Relaxed point defects in CdNaIn3P6S18 (R3)

Each is one defect in a periodic cell, named by the atoms that it adds and removes. Nearby atoms may have rearranged, and its site needn't be the most stable one. Unless it was free, the lattice is the bulk crystal's, which may come from another functional.

Na in place of one S atom (Cd2In6Na3P12S35, charge +2, atomic moments summing to 0.6 μB), loosely relaxed in r2SCAN+rVV10:
58
Lattice="-5.3336 -9.238 0 -10.6671 0 0 0 -6.1587 -13.3133" pbc="T T T"
Na -5.318 -9.348 -13.106
P -8.82 -9.2 -12.299
P -3.54 -6.142 -12.318
P -14.228 -12.386 -12.183
S -7.173 -14.254 -11.938
S -8.748 -11.187 -11.851
S -14.078 -14.373 -11.681
S -10.508 -14.407 -11.702
S -10.608 -8.386 -11.717
S -3.322 -8.046 -11.663
S -7.259 -8.127 -11.636
S -12.684 -11.28 -11.535
Na -6.9 -12.107 -10.067
S -12.512 -7.094 -8.378
S -5.183 -7.014 -8.368
S -14.158 -10.323 -8.335
S -10.562 -10.13 -8.328
S -8.784 -7.292 -8.328
S -7.16 -4.094 -8.339
S -10.503 -3.983 -8.251
S -7.083 -10.148 -8.168
S -3.383 -4.104 -8.234
P -14.111 -12.249 -7.753
P -3.499 -6.113 -7.763
P -8.832 -9.225 -7.732
Cd -10.636 -12.286 -6.653
In -12.536 -9.132 -6.667
In -7.001 -6.321 -6.643
Na -10.612 -6.156 -6.565
In -6.921 -12.183 -6.465
P -8.874 -9.207 -5.503
P -3.489 -6.122 -5.528
P -8.792 -3.075 -5.522
S -12.469 -11.242 -4.994
S -8.811 -11.191 -4.955
S -3.557 -8.064 -5.014
S -5.238 -5.208 -4.986
S -8.682 -5.023 -4.98
S -15.752 -11.311 -4.903
S -10.626 -8.364 -4.948
S -7.186 -8.279 -4.931
S -1.867 -5.087 -4.896
S -9.134 -7.417 -1.947
S -7.198 -3.989 -1.823
S -8.809 -1.068 -1.75
S -1.876 -1.043 -1.795
S -12.591 -7.115 -1.747
S -5.321 -7.073 -1.684
S -3.572 -4.216 -1.659
S -10.543 -4.064 -1.735
S -5.252 -1.101 -1.697
P -8.91 -9.31 -1.24
P -8.894 -3.041 -1.219
P -3.565 -6.164 -1.11
In -7.548 -6.172 -0.553
In -12.273 -9.13 -0.121
In -12.397 -3.203 -0.12
Cd -10.612 -0.049 -0.076

Na in place of one S atom (Cd2In6Na3P12S35, charge -2, atomic moments summing to 0.7 μB), relaxed in r2SCAN+rVV10:
58
Lattice="-5.3336 -9.238 0 -10.6671 0 0 0 -6.1587 -13.3133" pbc="T T T"
In -12.245 -15.257 -13.245
In -12.268 -9.535 -13.18
In -6.86 -12.144 -12.919
P -8.894 -9.297 -12.248
P -14.169 -12.28 -12.067
P -3.465 -6.353 -12.099
S -14.121 -14.34 -11.684
S -12.241 -11.577 -11.683
S -9.161 -11.169 -11.684
S -3.491 -8.387 -11.704
S -7.178 -8.349 -11.669
S -10.528 -8.197 -11.7
S -5.116 -5.401 -11.468
S -1.783 -5.437 -11.471
Na -5.522 -10.481 -10.405
S -15.914 -13.098 -8.592
S -14.103 -10.352 -8.414
S -8.944 -7.262 -8.374
S -2.074 -7.224 -8.364
S -3.525 -4.261 -8.355
S -7.248 -4.17 -8.394
S -7.382 -10.23 -8.293
S -10.775 -10.057 -8.339
S -5.393 -7.16 -8.302
P -14.215 -12.292 -7.889
P -9.004 -9.2 -7.781
P -3.707 -6.197 -7.761
Cd -10.657 -12.321 -6.862
Na -10.839 -6.017 -6.809
In -7.188 -6.318 -6.64
In -7.026 -12.213 -6.469
In -12.656 -9.14 -6.549
P -8.894 -3.061 -5.635
P -9.051 -9.187 -5.541
P -3.672 -6.219 -5.518
S -12.479 -11.364 -5.112
S -8.918 -5.013 -5.089
S -9.039 -11.133 -4.957
S -10.74 -8.206 -4.991
S -3.826 -8.181 -5.037
S -5.39 -5.229 -5.016
S -15.73 -11.208 -4.941
S -7.353 -8.286 -4.947
S -2.039 -5.284 -4.868
S -7.311 -4.101 -1.882
S -5.105 -7.077 -1.76
S -10.598 -3.878 -1.761
S -5.154 -0.802 -1.654
S -12.384 -7.149 -1.599
S -3.339 -4.279 -1.631
S -8.669 -1.062 -1.639
S -1.855 -1.086 -1.617
S -8.631 -7.239 -1.386
P -8.849 -3.064 -1.182
P -8.756 -9.177 -1.004
P -3.411 -6.226 -1.023
Na -5.363 -3.127 -0.289
Cd -5.28 -9.169 -0.162

Cd in place of one Na atom (Cd3In6NaP12S36, charge +1), relaxed in r2SCAN+rVV10:
58
Lattice="-5.3336 -9.238 0 -10.6671 0 0 0 -6.1587 -13.3133" pbc="T T T"
In -12.302 -15.273 -13.311
In -12.409 -9.415 -13.307
Na -5.337 -9.243 -13.254
P -14.246 -12.325 -12.202
P -8.874 -9.213 -12.195
P -3.531 -6.19 -12.2
S -7.198 -14.372 -11.659
S -14.157 -14.312 -11.676
S -10.625 -8.303 -11.652
S -10.512 -14.446 -11.609
S -5.316 -11.474 -11.613
S -12.563 -11.396 -11.618
S -8.921 -11.15 -11.646
S -7.26 -8.15 -11.605
S -3.408 -8.134 -11.63
S -7.236 -10.179 -8.378
S -5.194 -7.105 -8.358
S -7.233 -4.151 -8.355
S -14.263 -10.384 -8.337
S -10.68 -10.115 -8.324
S -8.867 -7.276 -8.314
S -12.542 -7.137 -8.343
S -3.432 -4.15 -8.314
S -10.593 -4.024 -8.328
P -14.198 -12.313 -7.781
P -8.904 -9.252 -7.774
P -3.548 -6.124 -7.772
Cd -10.673 -12.321 -6.743
In -6.979 -12.117 -6.661
In -12.652 -9.235 -6.661
In -6.993 -6.355 -6.659
Cd -10.669 -6.16 -6.58
P -8.877 -3.119 -5.551
P -8.901 -9.227 -5.545
P -3.525 -6.154 -5.542
S -12.531 -11.341 -4.994
S -8.855 -11.209 -5.017
S -10.661 -8.361 -4.977
S -7.217 -8.313 -4.961
S -3.581 -8.082 -4.985
S -5.247 -5.208 -4.987
S -8.744 -5.095 -5.008
S -1.886 -5.079 -4.978
S -15.849 -11.385 -4.936
S -8.891 -7.277 -1.666
S -12.562 -7.151 -1.704
S -5.331 -7.056 -1.666
S -3.515 -4.238 -1.69
S -7.258 -4.062 -1.713
S -10.585 -4.01 -1.677
S -8.786 -1.082 -1.659
S -1.895 -1.052 -1.688
S -5.237 -0.918 -1.687
P -8.867 -9.212 -1.119
P -3.551 -6.186 -1.12
P -8.909 -3.059 -1.114
Cd -5.337 -9.242 -0.053
In -7.272 -6.098 -0.005

Cd in place of one Na atom (Cd3In6NaP12S36, charge -1), loosely relaxed in r2SCAN+rVV10:
58
Lattice="-5.3336 -9.238 0 -10.6671 0 0 0 -6.1587 -13.3133" pbc="T T T"
In -7.268 -12.261 -13.312
Na -5.328 -9.246 -13.243
P -14.238 -12.329 -12.207
P -8.86 -9.212 -12.186
P -3.527 -6.199 -12.204
S -10.511 -14.435 -11.656
S -7.202 -14.376 -11.652
S -14.145 -14.315 -11.683
S -3.372 -8.145 -11.651
S -5.31 -11.483 -11.618
S -12.565 -11.391 -11.626
S -8.888 -11.142 -11.617
S -10.612 -8.315 -11.65
S -7.248 -8.14 -11.61
S -4.794 -7.16 -8.798
S -9.046 -7.394 -8.365
S -7.345 -3.996 -8.431
S -10.716 -10.269 -8.268
S -3.757 -10.247 -8.258
S -3.432 -4.108 -8.3
S -10.642 -3.949 -8.273
S -7.271 -10.15 -8.239
S -12.298 -7.011 -8.24
P -3.432 -6.117 -7.867
P -14.264 -12.211 -7.757
P -9.005 -9.282 -7.69
In -6.759 -6.63 -6.75
In -12.64 -9.184 -6.731
Cd -5.496 -3.273 -6.707
In -7.059 -12.128 -6.56
Cd -10.458 -6.135 -6.453
P -3.506 -6.092 -5.579
P -8.936 -3.06 -5.518
P -8.998 -9.301 -5.436
S -3.607 -8.036 -5.059
S -12.597 -11.255 -4.996
S -9.046 -11.315 -5.009
S -1.788 -5.107 -5.005
S -5.244 -11.295 -4.904
S -10.764 -8.397 -4.933
S -8.691 -4.978 -4.941
S -5.048 -5.078 -4.793
S -7.406 -8.46 -4.688
S -12.575 -7.159 -1.722
S -5.335 -7.067 -1.659
S -3.516 -4.243 -1.686
S -7.242 -4.064 -1.7
S -10.566 -4.023 -1.672
S -8.789 -1.091 -1.652
S -1.886 -1.052 -1.692
S -5.223 -0.934 -1.689
S -8.908 -7.274 -1.631
P -8.858 -9.219 -1.122
P -3.556 -6.187 -1.126
P -8.897 -3.068 -1.104
Cd -5.337 -9.251 -0.036
In -12.299 -9.121 -0.02
In -12.407 -3.255 -0.014

Cd in place of one In atom (Cd3In5Na2P12S36, charge +1, atomic moments summing to 1.4 μB), relaxed in r2SCAN+rVV10:
58
Lattice="-5.3336 -9.238 0 -10.6671 0 0 0 -6.1587 -13.3133" pbc="T T T"
Na -5.369 -9.192 -13.264
P -14.271 -12.325 -12.212
P -8.895 -9.226 -12.189
P -3.497 -6.178 -12.189
S -7.161 -14.369 -11.652
S -14.172 -14.282 -11.648
S -12.596 -11.375 -11.617
S -5.324 -11.433 -11.629
S -8.937 -11.175 -11.638
S -10.643 -8.317 -11.649
S -7.292 -8.205 -11.567
S -3.425 -8.121 -11.614
S -10.456 -14.44 -11.549
S -7.243 -10.244 -8.372
S -1.926 -7.147 -8.372
S -14.23 -10.356 -8.312
S -10.667 -10.138 -8.322
S -8.855 -7.318 -8.347
S -5.257 -7.079 -8.344
S -3.461 -4.165 -8.32
S -7.232 -4.124 -8.339
S -10.577 -3.995 -8.336
P -14.208 -12.294 -7.767
P -8.893 -9.263 -7.777
P -3.568 -6.137 -7.772
Cd -10.671 -12.318 -6.697
In -12.599 -9.18 -6.658
In -6.964 -12.19 -6.649
In -7.094 -6.333 -6.649
Na -10.674 -6.163 -6.602
P -8.915 -9.249 -5.545
P -3.546 -6.133 -5.54
P -8.863 -3.112 -5.535
S -12.535 -11.291 -4.992
S -8.814 -11.234 -5.015
S -10.648 -8.389 -4.964
S -7.232 -8.318 -4.96
S -3.583 -8.07 -4.979
S -5.298 -5.228 -4.997
S -8.75 -5.056 -4.972
S -1.931 -5.077 -4.954
S -15.849 -11.376 -4.927
S -12.577 -7.09 -1.752
S -8.857 -7.292 -1.658
S -5.317 -7.057 -1.69
S -3.541 -4.206 -1.695
S -10.591 -4.058 -1.654
S -7.264 -4.078 -1.711
S -8.843 -1.13 -1.703
S -1.844 -1.039 -1.667
S -5.181 -0.927 -1.729
P -8.848 -9.239 -1.112
P -3.564 -6.157 -1.133
P -8.91 -3.075 -1.108
Cd -15.946 -9.23 -0.029
Cd -12.28 -9.103 -0.011
In -7.248 -6.103 -0.001
In -12.44 -3.234 0.001

Cd in place of one In atom (Cd3In5Na2P12S36, charge -1), loosely relaxed in r2SCAN+rVV10:
58
Lattice="-5.3336 -9.238 0 -10.6671 0 0 0 -6.1587 -13.3133" pbc="T T T"
In -7.276 -12.282 -13.298
Na -5.404 -9.188 -13.243
P -14.276 -12.341 -12.213
P -8.891 -9.252 -12.179
P -3.519 -6.187 -12.189
S -7.15 -14.406 -11.668
S -8.978 -11.205 -11.664
S -10.654 -8.342 -11.653
S -14.186 -14.297 -11.646
S -12.598 -11.394 -11.633
S -5.335 -11.443 -11.636
S -3.415 -8.144 -11.642
S -10.455 -14.448 -11.548
S -7.312 -8.213 -11.549
S -7.244 -10.241 -8.357
S -1.927 -7.136 -8.363
S -14.225 -10.358 -8.313
S -10.671 -10.138 -8.321
S -8.866 -7.319 -8.338
S -5.26 -7.082 -8.327
S -3.459 -4.161 -8.311
S -7.235 -4.129 -8.342
S -10.574 -3.999 -8.339
P -14.207 -12.293 -7.772
P -8.893 -9.266 -7.775
P -3.58 -6.138 -7.769
Cd -10.676 -12.323 -6.704
In -6.972 -12.201 -6.651
In -12.605 -9.174 -6.66
In -7.091 -6.34 -6.651
Na -10.675 -6.161 -6.598
P -8.917 -9.246 -5.544
P -3.543 -6.14 -5.538
P -8.872 -3.115 -5.541
S -12.541 -11.294 -5.001
S -8.823 -11.231 -5.018
S -10.653 -8.389 -4.966
S -7.235 -8.319 -4.959
S -3.592 -8.076 -4.991
S -5.297 -5.234 -5
S -8.749 -5.059 -4.98
S -1.93 -5.077 -4.955
S -15.853 -11.38 -4.941
S -12.601 -7.102 -1.774
S -8.874 -7.302 -1.661
S -5.346 -7.058 -1.66
S -3.589 -4.207 -1.659
S -10.606 -4.071 -1.665
S -7.287 -4.087 -1.689
S -8.824 -1.134 -1.684
S -1.858 -1.052 -1.672
S -5.193 -0.943 -1.723
P -8.861 -9.243 -1.115
P -3.562 -6.176 -1.138
P -8.946 -3.079 -1.103
Cd -12.26 -9.069 -0.004
In -12.436 -3.258 -0.017
Cd -10.606 -0.021 -0.042

Cd in place of one P atom (Cd3In6Na2P11S36, charge +1), loosely relaxed in r2SCAN+rVV10:
58
Lattice="-5.3336 -9.238 0 -10.6671 0 0 0 -6.1587 -13.3133" pbc="T T T"
In -12.422 -15.093 -13.308
In -1.931 -9.316 -13.271
Na -5.51 -9.131 -13.185
P -14.405 -12.241 -12.222
P -9.062 -9.051 -12.166
P -3.683 -6.094 -12.159
S -14.326 -14.233 -11.724
S -10.658 -14.334 -11.565
S -7.339 -14.281 -11.645
S -5.493 -11.41 -11.631
S -12.759 -11.295 -11.579
S -9.063 -11.023 -11.575
S -10.808 -8.162 -11.635
S -3.58 -8.034 -11.584
S -7.459 -8.043 -11.486
Cd -8.456 -10.124 -9.158
S -11.025 -10.154 -8.638
S -7.415 -4.32 -8.603
S -4.012 -10.538 -8.511
S -1.901 -7.175 -8.478
S -5.236 -6.865 -8.299
S -10.699 -4.305 -8.348
S -3.309 -4.1 -8.312
S -5.999 -10.181 -7.993
P -14.341 -12.57 -7.908
P -3.448 -6.095 -7.789
S -8.438 -8.048 -7.516
Cd -10.815 -12.315 -7.372
In -12.233 -9.128 -6.683
Na -10.463 -6.352 -6.692
In -1.421 -3.049 -6.526
In -6.685 -6.484 -6.218
P -8.665 -8.998 -5.65
P -8.727 -3.229 -5.672
S -8.777 -11.054 -5.604
P -3.326 -6.155 -5.553
S -12.326 -11.455 -5.313
S -3.424 -8.137 -5.131
S -12.33 -5.179 -4.963
S -8.59 -5.154 -5.03
S -15.601 -11.487 -4.869
S -10.463 -8.406 -4.885
S -4.963 -5.129 -4.931
S -7.053 -8.4 -4.583
S -12.699 -7.022 -1.724
S -5.459 -6.964 -1.708
S -3.68 -4.116 -1.667
S -9.055 -7.181 -1.613
S -7.399 -3.977 -1.638
S -10.73 -3.941 -1.594
S -8.901 -1.004 -1.63
S -2.074 -0.983 -1.649
S -5.405 -0.826 -1.626
P -9.029 -9.122 -1.075
P -3.696 -6.071 -1.139
P -9.055 -2.971 -1.074
Cd -5.49 -9.148 -0.106
In -7.36 -6.061 -0.023

Cd in place of one P atom (Cd3In6Na2P11S36, charge +3), relaxed in r2SCAN+rVV10:
58
Lattice="-5.3336 -9.238 0 -10.6671 0 0 0 -6.1587 -13.3133" pbc="T T T"
Na -5.222 -9.198 -13.287
P -3.414 -6.203 -12.256
P -14.032 -12.397 -12.238
P -8.756 -9.196 -12.159
S -5.185 -11.492 -11.854
S -13.993 -14.359 -11.68
S -7.09 -14.338 -11.745
S -8.793 -11.227 -11.678
S -3.264 -8.138 -11.662
S -10.396 -14.475 -11.645
S -12.462 -11.368 -11.579
S -10.516 -8.346 -11.603
S -7.14 -8.209 -11.507
Cd -6.925 -11.205 -9.984
S -2.315 -7.015 -8.381
S -7.524 -3.923 -8.358
S -4.153 -10.248 -8.257
S -11.144 -9.891 -8.259
S -5.614 -6.573 -8.309
S -0.211 -4.034 -8.303
S -3.594 -3.846 -8.211
S -6.205 -9.973 -7.962
S -9.396 -8.902 -7.845
P -14.547 -12.299 -7.714
P -3.819 -5.863 -7.726
Cd -10.914 -12.068 -6.781
Na -10.741 -6.281 -6.839
In -12.839 -8.926 -6.462
In -7.115 -12.176 -6.378
In -7.075 -5.957 -6.308
P -9.196 -9.052 -5.715
P -3.718 -5.952 -5.486
P -9.103 -3.024 -5.475
S -7.418 -8.234 -5.237
S -9.067 -11.015 -5.128
S -12.757 -11.214 -5.015
S -3.969 -7.905 -5.019
S -9.021 -5 -4.974
S -10.833 -8.226 -4.88
S -1.964 -5.121 -4.945
S -5.334 -4.899 -4.807
S -5.353 -11.302 -4.739
S -8.828 -7.324 -1.771
S -12.392 -7.153 -1.769
S -5.135 -7.142 -1.727
S -3.402 -4.261 -1.689
S -7.123 -4.055 -1.726
S -1.747 -1.059 -1.739
S -5.112 -0.967 -1.732
S -10.434 -4.095 -1.602
S -8.672 -1.116 -1.618
P -8.742 -9.255 -1.182
P -3.388 -6.216 -1.164
P -8.781 -3.093 -1.079
In -7.134 -6.199 -0.271
In -12.138 -9.101 -0.076
In -12.308 -3.243 -0.036
Cd -10.543 -0.05 -0.029

Cd in place of one P atom (Cd3In6Na2P11S36, charge -1), loosely relaxed in r2SCAN+rVV10:
58
Lattice="-5.3336 -9.238 0 -10.6671 0 0 0 -6.1587 -13.3133" pbc="T T T"
In -7.207 -12.33 -13.251
Na -5.364 -9.373 -13.188
In -12.061 -9.805 -12.834
S -14.145 -13.985 -12.544
P -3.447 -6.339 -12.313
P -8.796 -9.131 -12.238
S -7.105 -14.551 -11.792
S -10.41 -14.514 -11.781
S -9.035 -11.029 -11.682
S -3.363 -8.257 -11.68
S -10.463 -8.049 -11.75
S -7.199 -8.004 -11.695
S -5.99 -11.307 -11.368
Cd -14.352 -11.609 -11.142
S -12.004 -11.418 -11.066
S -7.307 -10.159 -8.368
S -1.967 -7.067 -8.378
S -5.304 -6.991 -8.374
S -3.482 -4.087 -8.355
S -10.715 -10.029 -8.341
S -8.904 -7.229 -8.31
S -7.323 -4.081 -8.329
S -10.626 -3.967 -8.294
S -14.361 -10.298 -8.211
P -8.94 -9.179 -7.755
P -3.621 -6.059 -7.798
P -14.277 -12.25 -7.708
Cd -10.715 -12.25 -6.792
In -7.024 -12.113 -6.652
In -12.628 -9.102 -6.672
In -7.115 -6.287 -6.639
Na -10.738 -6.106 -6.55
P -3.599 -6.064 -5.566
P -8.958 -9.181 -5.533
P -8.907 -3.068 -5.495
S -12.555 -11.246 -5.025
S -8.889 -11.176 -5.047
S -7.262 -8.272 -4.958
S -3.666 -8.008 -5.049
S -5.343 -5.141 -5.031
S -15.899 -11.34 -4.904
S -10.695 -8.334 -4.94
S -8.787 -5.011 -4.947
S -2.005 -4.999 -4.939
S -12.484 -7.344 -2.005
S -5.317 -7.072 -1.82
S -1.913 -1.289 -1.844
S -8.669 -1.215 -1.845
S -5.138 -1.11 -1.788
S -8.791 -7.4 -1.695
S -7.228 -4.188 -1.731
S -10.58 -4.044 -1.602
P -8.776 -9.369 -1.23
P -8.841 -3.13 -1.155
P -14.111 -6.693 -1.02
S -3.372 -4.651 -1.001
Cd -5.379 -9.387 -0.5
In -12.154 -9.201 -0.217

Cd in place of one P atom (Cd3In6Na2P11S36, charge -3), loosely relaxed in r2SCAN+rVV10:
58
Lattice="-5.3336 -9.238 0 -10.6671 0 0 0 -6.1587 -13.3133" pbc="T T T"
Na -5.264 -9.341 -13.286
In -7.144 -12.221 -13.174
In -12.361 -15.171 -13.139
In -12.278 -9.717 -13.058
P -8.864 -9.23 -12.289
P -3.49 -6.231 -12.111
S -9.121 -11.155 -11.813
S -10.573 -8.242 -11.771
S -7.203 -8.279 -11.688
S -7.146 -14.46 -11.568
Cd -14.321 -12.24 -11.569
S -3.423 -8.179 -11.585
S -10.456 -14.456 -11.496
S -8.86 -5.466 -11.548
S -5.821 -11.237 -11.379
S -12.169 -11.241 -11.176
S -7.295 -10.248 -8.416
S -10.685 -10.121 -8.358
S -8.871 -7.317 -8.361
S -1.941 -7.136 -8.377
S -7.254 -4.127 -8.361
S -14.3 -10.359 -8.289
S -5.269 -7.104 -8.331
S -3.48 -4.17 -8.337
S -10.583 -4.033 -8.341
P -14.231 -12.3 -7.784
P -8.914 -9.257 -7.775
P -3.595 -6.143 -7.782
Cd -10.686 -12.309 -6.748
In -6.983 -12.184 -6.706
In -12.62 -9.185 -6.703
In -7.105 -6.327 -6.674
Na -10.686 -6.188 -6.598
P -8.888 -3.115 -5.556
P -8.928 -9.243 -5.547
P -3.55 -6.129 -5.549
S -15.871 -11.373 -4.974
S -12.551 -11.299 -5.032
S -8.823 -11.232 -5.034
S -10.675 -8.412 -4.963
S -7.262 -8.295 -4.953
S -3.569 -8.06 -4.989
S -5.302 -5.22 -5.013
S -8.764 -5.058 -4.995
S -1.938 -5.061 -4.985
S -7.243 -4.076 -1.784
S -10.596 -3.911 -1.764
S -8.713 -1.076 -1.752
S -12.582 -7.224 -1.668
S -5.312 -6.947 -1.658
S -3.312 -4.21 -1.62
S -1.886 -0.996 -1.634
S -5.239 -0.863 -1.556
S -8.858 -7.235 -1.507
P -8.872 -3.036 -1.206
P -8.835 -9.191 -1.023
P -3.497 -6.161 -0.898
Cd -15.901 -9.136 -0.112

Cd in place of one P atom (Cd3In6Na2P11S36, charge +2, atomic moments summing to 0.6 μB), loosely relaxed in r2SCAN+rVV10:
58
Lattice="-5.3336 -9.238 0 -10.6671 0 0 0 -6.1587 -13.3133" pbc="T T T"
Na -5.259 -9.17 -13.232
P -14.098 -12.345 -12.226
P -3.465 -6.144 -12.242
P -8.777 -9.151 -12.143
S -5.237 -11.451 -11.784
S -10.434 -14.365 -11.694
S -14.039 -14.307 -11.665
S -7.125 -14.29 -11.733
S -8.816 -11.177 -11.69
S -12.51 -11.321 -11.586
S -10.547 -8.308 -11.589
S -3.309 -8.069 -11.63
S -7.176 -8.131 -11.509
Cd -7.029 -11.727 -9.876
S -5.317 -6.694 -8.588
S -12.785 -12.947 -8.452
S -2.004 -6.975 -8.361
S -4.252 -10.231 -8.284
S -11.041 -10.003 -8.21
S -10.758 -4.119 -8.216
S -3.52 -3.847 -8.231
S -6.338 -10.066 -8.061
P -3.646 -5.924 -7.859
S -9.336 -8.969 -7.762
P -14.486 -12.237 -7.701
In -7.23 -6.222 -6.768
Cd -10.912 -12.168 -6.655
Na -10.647 -6.232 -6.553
In -12.728 -8.932 -6.498
In -7.069 -12.155 -6.354
P -9.123 -9.128 -5.62
P -3.728 -5.985 -5.618
P -9.057 -3.009 -5.45
S -9.042 -11.106 -5.062
S -7.4 -8.294 -5.091
S -3.93 -7.941 -5.141
S -5.476 -5.085 -5.075
S -12.746 -11.136 -4.997
S -2.046 -5.101 -4.924
S -8.892 -4.919 -4.896
S -5.322 -11.245 -4.761
S -10.795 -8.304 -4.825
S -8.851 -7.293 -1.77
S -12.458 -7.122 -1.753
S -5.19 -7.095 -1.719
S -3.467 -4.215 -1.675
S -7.149 -4.001 -1.713
S -1.784 -1.033 -1.701
S -5.143 -0.943 -1.703
S -10.472 -4.05 -1.595
S -8.715 -1.079 -1.618
P -8.78 -9.214 -1.164
P -3.445 -6.17 -1.151
P -8.817 -3.054 -1.069
In -7.177 -6.132 -0.256
In -12.197 -9.082 -0.063
In -12.349 -3.211 -0.021
Cd -10.567 -0.011 -0.02

Cd in place of one P atom (Cd3In6Na2P11S36, charge -2, atomic moments summing to 0.7 μB), loosely relaxed in r2SCAN+rVV10:
58
Lattice="-5.3336 -9.238 0 -10.6671 0 0 0 -6.1587 -13.3133" pbc="T T T"
Na -5.261 -9.318 -13.308
In -12.311 -15.174 -13.224
In -7.176 -12.231 -13.232
In -12.306 -9.616 -13.163
P -8.876 -9.263 -12.253
P -3.482 -6.228 -12.128
S -9.132 -11.196 -11.8
S -10.559 -8.249 -11.716
S -7.131 -14.454 -11.597
Cd -14.311 -12.231 -11.602
S -7.206 -8.328 -11.63
S -3.402 -8.176 -11.597
S -8.82 -5.468 -11.608
S -10.463 -14.484 -11.51
S -5.823 -11.236 -11.406
S -12.192 -11.158 -11.246
S -7.286 -10.243 -8.379
S -1.944 -7.138 -8.365
S -14.285 -10.354 -8.286
S -10.686 -10.121 -8.316
S -8.865 -7.318 -8.342
S -5.272 -7.097 -8.324
S -3.478 -4.167 -8.325
S -7.256 -4.124 -8.346
S -10.585 -4.016 -8.334
P -14.229 -12.293 -7.767
P -8.912 -9.258 -7.754
P -3.597 -6.141 -7.772
Cd -10.686 -12.315 -6.721
In -6.992 -12.188 -6.673
In -12.624 -9.175 -6.672
In -7.099 -6.333 -6.653
Na -10.685 -6.181 -6.596
P -8.933 -9.241 -5.527
P -3.556 -6.129 -5.54
P -8.889 -3.113 -5.542
S -15.87 -11.369 -4.958
S -12.553 -11.295 -5.014
S -8.835 -11.229 -5.01
S -3.588 -8.059 -4.977
S -5.306 -5.218 -4.999
S -8.765 -5.058 -4.984
S -1.94 -5.064 -4.973
S -10.676 -8.399 -4.945
S -7.26 -8.3 -4.94
S -7.239 -4.077 -1.762
S -10.579 -3.929 -1.751
S -12.572 -7.192 -1.695
S -5.321 -6.957 -1.67
S -3.35 -4.216 -1.653
S -8.702 -1.084 -1.711
S -1.88 -1.025 -1.644
S -5.224 -0.888 -1.587
S -8.869 -7.257 -1.544
P -8.868 -3.047 -1.173
P -8.831 -9.205 -1.041
P -3.507 -6.163 -0.928
Cd -5.248 -9.147 -0.149

Cd in place of one S atom (Cd3In6Na2P12S35, charge +2), loosely relaxed in r2SCAN+rVV10:
58
Lattice="-5.3336 -9.238 0 -10.6671 0 0 0 -6.1587 -13.3133" pbc="T T T"
In -12.33 -15.31 -13.293
Cd -15.952 -15.319 -13.159
Na -5.478 -9.267 -13.141
P -8.962 -9.381 -12.174
P -3.525 -6.248 -12.19
P -14.204 -12.244 -12
S -3.372 -8.269 -11.811
S -10.885 -8.661 -11.693
S -7.211 -14.451 -11.595
S -14.078 -14.293 -11.563
S -8.907 -11.294 -11.613
S -5.377 -11.527 -11.535
S -7.473 -8.188 -11.547
S -5.204 -5.4 -11.509
Cd -12.509 -10.558 -10.478
S -7.178 -4.085 -8.504
S -14.151 -10.344 -8.444
S -7.209 -10.27 -8.421
S -8.823 -7.32 -8.375
S -12.559 -7.184 -8.384
S -5.22 -7.128 -8.352
S -3.426 -4.199 -8.35
S -10.557 -4.012 -8.416
S -10.649 -10.166 -8.286
P -14.171 -12.345 -7.884
P -8.82 -9.265 -7.819
P -3.547 -6.172 -7.787
In -6.956 -12.228 -6.681
In -7.019 -6.43 -6.658
Cd -5.306 -3.165 -6.72
In -12.541 -9.123 -6.594
Na -10.639 -6.163 -6.64
P -8.874 -9.278 -5.577
P -8.825 -3.104 -5.648
P -3.506 -6.152 -5.549
S -15.791 -11.337 -5.068
S -12.496 -11.295 -5.09
S -8.8 -11.263 -5.056
S -8.695 -5.045 -5.085
S -10.577 -8.378 -4.971
S -7.179 -8.371 -4.985
S -3.567 -8.083 -4.973
S -5.276 -5.262 -5.021
S -1.889 -5.091 -4.972
S -7.198 -10.036 -1.808
S -10.569 -4.069 -1.788
S -7.264 -4.05 -1.696
S -5.251 -0.939 -1.67
S -8.998 -7.213 -1.562
S -3.64 -4.231 -1.636
S -8.905 -1.093 -1.552
S -12.485 -7.058 -1.521
S -5.228 -7.072 -1.544
P -8.927 -9.162 -1.112
P -8.942 -3.106 -1.102
P -3.498 -6.145 -0.935
In -1.775 -2.947 -0.533
In -7.221 -6.131 -0.017

Cd in place of one S atom (Cd3In6Na2P12S35, charge +4), loosely relaxed in r2SCAN+rVV10:
58
Lattice="-5.3336 -9.238 0 -10.6671 0 0 0 -6.1587 -13.3133" pbc="T T T"
In -12.333 -15.129 -13.205
Na -5.392 -9.196 -12.967
P -8.887 -9.095 -12.298
P -3.577 -6 -12.22
S -7.171 -14.118 -11.894
P -4.045 -12.307 -11.862
S -8.858 -11.127 -11.934
S -10.709 -8.335 -11.729
S -3.303 -7.92 -11.656
S -14.255 -14.315 -11.582
S -10.515 -14.303 -11.505
S -7.352 -8.064 -11.538
S -13.09 -11.272 -10.885
Cd -7.287 -12.162 -10.098
S -14.053 -10.69 -9.155
S -7.116 -4.38 -8.531
S -10.593 -4.161 -8.451
S -8.69 -7.425 -8.358
S -12.468 -7.346 -8.363
S -5.133 -7.243 -8.361
S -7.065 -10.366 -8.263
S -10.544 -10.221 -8.35
S -3.329 -4.316 -8.246
P -14.091 -12.566 -8.079
P -8.797 -9.346 -7.782
P -3.459 -6.351 -7.76
Cd -5.268 -3.203 -6.824
Na -10.531 -6.248 -6.675
In -6.922 -6.488 -6.625
In -12.283 -9.06 -6.448
In -1.578 -3.139 -6.436
P -8.757 -3.115 -5.815
P -8.734 -9.354 -5.54
P -3.433 -6.229 -5.515
S -12.406 -11.332 -5.254
S -15.654 -11.267 -5.22
S -8.652 -5.014 -5.135
S -8.79 -11.327 -4.998
S -7.02 -8.466 -4.987
S -5.178 -5.282 -5.03
S -10.391 -8.377 -4.894
S -3.477 -8.152 -4.931
S -1.77 -5.234 -4.907
S -9.219 -7.213 -1.867
S -7.273 -9.996 -1.799
S -10.551 -3.864 -1.821
S -7.195 -3.815 -1.821
S -8.784 -0.898 -1.709
S -5.233 -6.891 -1.575
S -5.335 -0.906 -1.566
S -12.53 -6.876 -1.376
S -3.608 -4.072 -1.401
P -8.901 -2.879 -1.233
P -9.006 -9.098 -1.149
P -3.545 -6.001 -0.75
In -7.483 -6.024 -0.613
In -1.703 -2.835 -0.297
Cd -5.261 -9.147 -0.079
